Relaxed structures from a DFT study of C on N's site in Si3N4 (P63/m)

They can include metastable forms, forms that only their symmetry keeps from distorting, and reference structures, such as a clean host or a free molecule. Many lattices were held, and may come from another functional. Learned potentials proposed many of the starting structures, and made any amorphous part.

A supercell with the defect (1 C, 47 N and 36 Si atoms, net moment 1 μB), relaxed in HSE06:
84
Lattice="3.8027 -6.5865 -5.8122 3.8027 6.5865 -5.8122 7.6055 0 5.8122" pbc="T T T"
N 6.21 -1.979 -9.443
N 9.955 -0.179 -9.441
N 6.593 2.173 -9.437
Si 5.389 -1.524 -7.989
Si 10.018 -1.154 -8.013
Si 7.393 2.666 -7.976
N 10.016 -0.22 -6.555
Si 7.815 -2.667 -6.539
N 6.229 -1.967 -6.536
Si 5.166 1.14 -6.54
Si 9.831 1.505 -6.542
N 6.587 2.123 -6.545
N 5.181 -4.591 -5.083
Si 3.589 -3.909 -5.08
N 3.802 -2.196 -5.063
N 8.621 -2.166 -5.086
N 11.408 -2.196 -5.104
Si 5.393 -1.524 -5.08
Si 12.998 -1.522 -5.092
Si 10.03 -1.156 -5.092
N 5.189 0.196 -5.083
N 12.827 0.203 -5.086
N 8.992 1.9 -5.087
Si 7.402 2.592 -5.088
N 4.754 4.437 -5.086
C 7.605 4.391 -5.087
Si 6.149 5.467 -5.087
Si 6.011 -5.044 -3.628
N 7.607 -4.382 -3.633
N 10.392 -4.39 -3.631
Si 7.819 -2.667 -3.63
N 6.229 -1.964 -3.624
N 2.389 -0.209 -3.624
N 10.016 -0.218 -3.63
Si 5.165 1.141 -3.628
Si 12.795 1.149 -3.631
Si 9.83 1.502 -3.633
N 6.586 2.124 -3.63
N 3.794 2.192 -3.633
N 11.416 2.19 -3.633
Si 3.991 3.909 -3.632
N 7.605 4.391 -2.262
N 5.187 -4.597 -2.169
Si 11.197 -3.905 -2.177
N 8.638 -2.183 -2.182
N 11.408 -2.195 -2.163
Si 5.403 -1.517 -2.164
Si 10.033 -1.158 -2.177
Si 2.415 -1.149 -2.163
N 5.191 0.204 -2.169
N 12.804 0.197 -2.182
N 8.985 1.966 -2.186
Si 7.399 2.667 -2.201
N 4.815 4.41 -2.186
Si 9.202 5.074 -2.2
N 3.803 -2.195 -2.113
Si 8.994 -5.435 -0.727
N 7.614 -4.396 -0.727
N 10.394 -4.412 -0.724
Si 7.838 -2.682 -0.727
N 6.276 -1.944 -0.732
N 2.348 -0.179 -0.732
N 9.996 -0.209 -0.723
Si 5.19 1.174 -0.73
Si 2.207 1.543 -0.727
Si 9.81 1.516 -0.727
N 3.803 2.205 -0.727
N 6.59 2.198 -0.743
N 11.4 2.191 -0.727
Si 11.599 3.907 -0.729
N 10.012 4.608 -0.742
N 8.643 -2.191 0.73
Si 5.462 -1.472 0.725
Si 10.031 -1.154 0.733
N 5.268 0.25 0.725
N 8.974 1.963 0.726
Si 7.394 2.677 0.72
Si 7.837 -2.684 2.184
N 6.275 -1.945 2.183
Si 5.192 1.175 2.18
Si 9.809 1.519 2.182
N 8.636 -2.193 3.644
N 5.214 0.212 3.626
N 8.98 1.987 3.63

A supercell with the defect (1 C, 47 N and 36 Si atoms, net moment 1 μB), relaxed in PBEsol:
84
Lattice="3.8027 -6.5865 -5.8122 3.8027 6.5865 -5.8122 7.6055 0 5.8122" pbc="T T T"
N 6.219 -1.992 -9.442
N 9.955 -0.164 -9.442
N 6.58 2.169 -9.435
Si 5.395 -1.539 -7.988
Si 10.026 -1.14 -8.015
Si 7.377 2.666 -7.973
N 10.023 -0.206 -6.555
Si 7.832 -2.669 -6.54
N 6.239 -1.977 -6.534
Si 5.156 1.126 -6.54
Si 9.824 1.52 -6.542
N 6.575 2.115 -6.543
N 5.173 -4.576 -5.084
Si 3.573 -3.908 -5.079
N 3.802 -2.196 -5.057
N 8.634 -2.161 -5.087
N 11.408 -2.196 -5.107
Si 5.4 -1.539 -5.078
Si 13.005 -1.536 -5.092
Si 10.039 -1.142 -5.092
N 5.18 0.181 -5.085
N 12.824 0.19 -5.088
N 8.982 1.909 -5.087
Si 7.389 2.6 -5.087
N 4.767 4.441 -5.086
C 7.605 4.391 -5.086
Si 6.163 5.475 -5.086
Si 6.004 -5.027 -3.63
N 7.606 -4.381 -3.635
N 10.377 -4.39 -3.63
Si 7.834 -2.668 -3.631
N 6.239 -1.974 -3.622
N 2.392 -0.196 -3.622
N 10.023 -0.205 -3.629
Si 5.155 1.127 -3.63
Si 12.785 1.136 -3.632
Si 9.824 1.518 -3.633
N 6.573 2.117 -3.631
N 3.794 2.191 -3.634
N 11.416 2.19 -3.635
Si 4.007 3.907 -3.633
N 7.605 4.391 -2.269
N 5.179 -4.582 -2.169
Si 11.181 -3.903 -2.176
N 8.653 -2.181 -2.183
N 11.408 -2.195 -2.16
Si 5.411 -1.531 -2.16
Si 2.423 -1.135 -2.16
Si 10.043 -1.145 -2.175
N 5.183 0.19 -2.169
N 12.798 0.183 -2.184
N 8.976 1.977 -2.187
Si 7.382 2.666 -2.203
N 4.829 4.412 -2.187
Si 9.21 5.06 -2.202
N 3.802 -2.195 -2.107
Si 8.984 -5.448 -0.728
N 7.614 -4.395 -0.728
N 10.38 -4.415 -0.723
Si 7.855 -2.684 -0.728
N 6.289 -1.951 -0.73
N 2.347 -0.164 -0.73
N 10 -0.195 -0.722
Si 5.18 1.161 -0.73
Si 9.804 1.531 -0.728
Si 2.2 1.559 -0.728
N 3.803 2.205 -0.728
N 6.576 2.197 -0.744
N 11.4 2.19 -0.728
Si 11.615 3.905 -0.73
N 10.02 4.596 -0.743
N 8.661 -2.191 0.728
Si 5.462 -1.488 0.726
Si 10.04 -1.14 0.734
N 5.265 0.238 0.725
N 8.963 1.973 0.725
Si 7.378 2.678 0.72
Si 7.855 -2.686 2.183
N 6.288 -1.953 2.183
Si 5.182 1.163 2.179
Si 9.802 1.533 2.181
N 8.653 -2.193 3.644
N 5.208 0.198 3.625
N 8.971 1.999 3.628

A supercell with the defect (1 C, 47 N and 36 Si atoms, net moment 1 μB), relaxed in RPBE:
84
Lattice="3.8027 -6.5865 -5.8122 3.8027 6.5865 -5.8122 7.6055 0 5.8122" pbc="T T T"
N 6.219 -1.987 -9.442
N 9.951 -0.167 -9.442
N 6.584 2.166 -9.435
Si 5.395 -1.535 -7.988
Si 10.024 -1.142 -8.014
Si 7.38 2.665 -7.974
N 10.019 -0.208 -6.555
Si 7.829 -2.667 -6.539
N 6.239 -1.972 -6.534
Si 5.159 1.128 -6.54
Si 9.824 1.518 -6.542
N 6.579 2.113 -6.543
N 5.173 -4.581 -5.084
Si 3.576 -3.909 -5.079
N 3.802 -2.196 -5.058
N 8.629 -2.158 -5.087
N 11.408 -2.196 -5.107
Si 5.4 -1.535 -5.078
Si 13.005 -1.533 -5.092
Si 10.036 -1.144 -5.092
N 5.185 0.184 -5.084
N 12.829 0.192 -5.088
N 8.981 1.906 -5.087
Si 7.391 2.599 -5.087
N 4.764 4.443 -5.086
C 7.605 4.391 -5.086
Si 6.161 5.473 -5.086
Si 6.005 -5.031 -3.63
N 7.607 -4.382 -3.635
N 10.381 -4.393 -3.63
Si 7.831 -2.667 -3.631
N 6.239 -1.969 -3.622
N 2.387 -0.198 -3.622
N 10.019 -0.207 -3.629
Si 5.158 1.129 -3.63
Si 12.788 1.137 -3.632
Si 9.824 1.515 -3.633
N 6.578 2.115 -3.63
N 3.794 2.192 -3.634
N 11.416 2.19 -3.635
Si 4.005 3.909 -3.633
N 7.605 4.391 -2.267
N 5.179 -4.587 -2.169
Si 11.184 -3.905 -2.176
N 8.649 -2.179 -2.183
N 11.408 -2.195 -2.161
Si 5.41 -1.528 -2.161
Si 2.42 -1.137 -2.161
Si 10.04 -1.146 -2.176
N 5.186 0.192 -2.169
N 12.802 0.185 -2.184
N 8.976 1.972 -2.187
Si 7.385 2.665 -2.202
N 4.825 4.415 -2.186
Si 9.21 5.063 -2.202
N 3.802 -2.195 -2.108
Si 8.987 -5.446 -0.728
N 7.614 -4.395 -0.727
N 10.385 -4.418 -0.723
Si 7.852 -2.682 -0.728
N 6.288 -1.947 -0.73
N 2.344 -0.167 -0.73
N 9.995 -0.197 -0.722
Si 5.182 1.163 -0.73
Si 9.804 1.527 -0.728
Si 2.2 1.555 -0.728
N 3.802 2.205 -0.727
N 6.579 2.194 -0.743
N 11.401 2.19 -0.727
Si 11.613 3.906 -0.729
N 10.021 4.6 -0.743
N 8.656 -2.188 0.728
Si 5.462 -1.486 0.726
Si 10.037 -1.142 0.734
N 5.268 0.239 0.725
N 8.963 1.967 0.725
Si 7.381 2.677 0.72
Si 7.852 -2.684 2.183
N 6.287 -1.948 2.183
Si 5.185 1.164 2.179
Si 9.802 1.53 2.181
N 8.648 -2.191 3.644
N 5.213 0.2 3.625
N 8.971 1.994 3.628
